Relaxed surfaces of Ca3Ba2Si2N6 (C2/m)

Miller indices refer to the conventional cell with roughly a = 6.5 Å, b = 10.1 Å, c = 6.5 Å, beta = 102.3°. A slab's termination, or an adsorbate's site, needn't be the most stable one. Unless it was free, the lattice is the bulk crystal's, which may come from another functional.

A (11-1) slab (6 Ba, 9 Ca, 18 N and 6 Si atoms), relaxed in r2SCAN:
39
Lattice="6.1692 0 0 2.8097 7.6693 0 0 0 28.0341" pbc="T T F"
Ba 4.232 2.633 7.852
N 5.753 0.475 8.267
Ca 4.916 7.023 8.338
N 3.195 5.302 8.689
N 2.122 1.675 9.106
Si 8.405 6.679 9.221
Ca 7.561 3.953 9.303
Si 0.473 1.251 9.61
N 6.786 6.232 9.721
N 5.745 2.631 10.201
N 3.172 7.481 10.639
Ca 3.753 0.979 10.774
Ba 4.653 4.955 10.941
Ba 7.88 5.96 12.473
Ca 6.03 2.321 12.709
N 3.157 3.554 12.834
N 3.953 0.732 13.172
N 5.701 4.768 13.654
Si 3.07 2.104 13.827
Ca 4.991 7.041 14.017
Si 4.103 4.309 14.208
N 1.472 1.645 14.38
N 3.22 5.681 14.862
N 4.016 2.858 15.2
Ca 7.313 4.091 15.325
Ba 5.463 0.452 15.561
Ba 2.52 1.458 17.093
Ca 3.42 5.433 17.26
N 6.811 6.601 17.395
N 1.428 3.782 17.833
N 0.387 0.181 18.314
Si 6.701 5.161 18.424
Ca 5.781 2.459 18.731
Si 7.748 7.403 18.813
N 5.051 4.738 18.928
N 3.978 1.111 19.345
Ca 5.067 7.058 19.696
N 7.589 5.937 19.767
Ba 2.941 3.78 20.182
